Relaxed structures: Fm-3m LaTe(100) on Pm-3m HfRu(110)

5 cells of LaTe(100) on 7 of HfRu(110), with [011] along [1-10]; the film is strained by −0.4% and −1.4% in the plane and +0.5% along its normal. The learned potential PET-MAD placed the film on the substrate, for up to three pairs of terminations. DFT then relaxed up to 6 Å on each side of the interface, with the rest of the substrate held and the rest of the film rigid, and the same atoms of each slab alone.

The interface (42 Hf, 20 La, 42 Ru and 20 Te atoms), relaxed in r2SCAN+rVV10:
124
Lattice="0 4.553 0 -22.536 0 0 0 0 38.4" pbc="T T F"
Hf -22.531 2.275 6.997
Hf -19.311 2.275 6.997
Hf -16.092 2.275 6.997
Hf -12.873 2.275 6.997
Hf -9.653 2.275 6.997
Hf -6.434 2.275 6.997
Hf -3.214 2.275 6.997
Ru -20.921 4.545 7.22
Ru -17.701 4.545 7.22
Ru -14.482 4.545 7.22
Ru -11.262 4.545 7.22
Ru -8.043 4.545 7.22
Ru -4.824 4.545 7.22
Ru -1.604 4.545 7.22
Ru -20.926 2.274 9.337
Ru -17.706 2.274 9.337
Ru -14.487 2.274 9.337
Ru -11.268 2.274 9.337
Ru -8.048 2.274 9.337
Ru -4.829 2.274 9.337
Ru -1.609 2.274 9.337
Hf -22.532 4.551 9.289
Hf -19.313 4.551 9.289
Hf -16.093 4.551 9.289
Hf -12.874 4.551 9.289
Hf -9.655 4.551 9.289
Hf -6.435 4.551 9.289
Hf -3.216 4.551 9.289
Ru -20.926 0 11.623
Ru -17.707 0 11.623
Ru -14.487 0 11.623
Ru -11.268 0 11.623
Ru -8.049 0 11.623
Ru -4.829 0 11.623
Ru -1.61 0 11.623
Hf -19.317 2.277 11.623
Hf -16.097 2.277 11.623
Hf -12.878 2.277 11.623
Hf -9.658 2.277 11.623
Hf -6.439 2.277 11.623
Hf -3.219 2.277 11.623
Hf 0 2.277 11.623
Hf -22.531 0 13.878
Hf -19.31 0 13.913
Hf -16.105 0 13.913
Hf -12.883 0 13.877
Hf -9.649 0 13.892
Hf -6.439 0 13.912
Hf -3.229 0 13.892
Ru -20.922 2.277 13.883
Ru -17.707 2.277 13.905
Ru -14.493 2.277 13.882
Ru -11.266 2.277 13.872
Ru -8.046 2.277 13.892
Ru -4.832 2.277 13.892
Ru -1.613 2.277 13.872
Ru -11.261 0 16.137
Ru -1.618 0 16.137
Hf -12.877 2.277 16.147
Hf -0.002 2.277 16.149
Ru -20.923 0 16.155
Ru -17.707 0 16.208
Ru -14.492 0 16.154
Ru -8.043 0 16.179
Ru -4.837 0 16.178
Hf -19.319 2.277 16.233
Hf -16.097 2.277 16.232
Hf -9.655 2.277 16.183
Hf -6.44 2.277 16.235
Hf -3.224 2.277 16.182
Ru -20.98 2.277 18.334
Ru -14.436 2.277 18.333
Ru -11.273 2.277 18.302
Ru -1.608 2.277 18.302
Hf -12.847 0 18.393
Hf -0.033 0 18.397
Ru -17.707 2.277 18.397
Ru -8.078 2.277 18.365
Ru -4.801 2.277 18.364
Hf -9.686 0 18.494
Hf -3.195 0 18.491
Hf -19.368 0 18.608
Hf -16.046 0 18.607
Hf -6.44 0 18.63
La -22.127 2.276 20.991
La -13.273 2.276 20.986
La -17.7 2.276 21.122
La -8.685 2.276 21.08
La -4.183 2.276 21.078
Te -10.983 0 21.394
Te -1.882 0 21.386
Te -19.909 0 21.634
Te -15.49 0 21.633
Te -6.434 0 21.649
Te -22.209 2.276 24.6
Te -13.194 2.276 24.601
Te -8.691 2.276 24.628
Te -4.176 2.276 24.627
Te -17.702 2.276 24.664
La -10.943 4.552 24.688
La -1.923 4.552 24.686
La -19.958 4.552 24.772
La -15.445 4.552 24.771
La -6.433 4.552 24.778
Te -19.954 4.552 27.878
Te -15.446 4.552 27.878
Te -10.939 4.552 27.878
Te -6.432 4.552 27.878
Te -1.925 4.552 27.878
La -22.208 2.275 28.039
La -17.701 2.275 28.039
La -13.194 2.275 28.039
La -8.686 2.275 28.039
La -4.179 2.275 28.039
La -19.948 0 30.962
La -15.441 0 30.962
La -10.933 0 30.962
La -6.426 0 30.962
La -1.919 0 30.962
Te -22.202 2.275 31.389
Te -17.695 2.275 31.389
Te -13.187 2.275 31.389
Te -8.68 2.275 31.389
Te -4.173 2.275 31.389

The strained slab of Fm-3m LaTe(100) alone (20 La and 20 Te atoms), relaxed in r2SCAN+rVV10:
40
Lattice="0 4.553 0 -22.536 0 0 0 0 24" pbc="T T F"
Te -19.956 4.553 6.945
Te -15.448 4.553 6.945
Te -10.941 4.553 6.945
Te -6.434 4.553 6.945
Te -1.927 4.553 6.945
La -22.209 2.278 7.4
La -17.702 2.278 7.4
La -13.194 2.278 7.4
La -8.687 2.278 7.4
La -4.18 2.278 7.4
La -19.959 0 10.268
La -15.452 0 10.268
La -10.945 0 10.268
La -6.438 0 10.268
La -1.93 0 10.268
Te -22.212 2.277 10.511
Te -17.704 2.277 10.511
Te -13.197 2.277 10.511
Te -8.69 2.277 10.511
Te -4.183 2.277 10.511
Te -19.956 0.005 13.544
Te -15.449 0.005 13.544
Te -10.942 0.005 13.544
Te -6.435 0.005 13.544
Te -1.927 0.005 13.544
La -22.211 2.281 13.706
La -17.704 2.281 13.706
La -13.196 2.281 13.706
La -8.689 2.281 13.706
La -4.182 2.281 13.706
La -19.951 0.005 16.629
La -15.444 0.005 16.629
La -10.936 0.005 16.629
La -6.429 0.005 16.629
La -1.922 0.005 16.629
Te -22.205 2.28 17.055
Te -17.697 2.28 17.055
Te -13.19 2.28 17.055
Te -8.683 2.28 17.055
Te -4.176 2.28 17.055
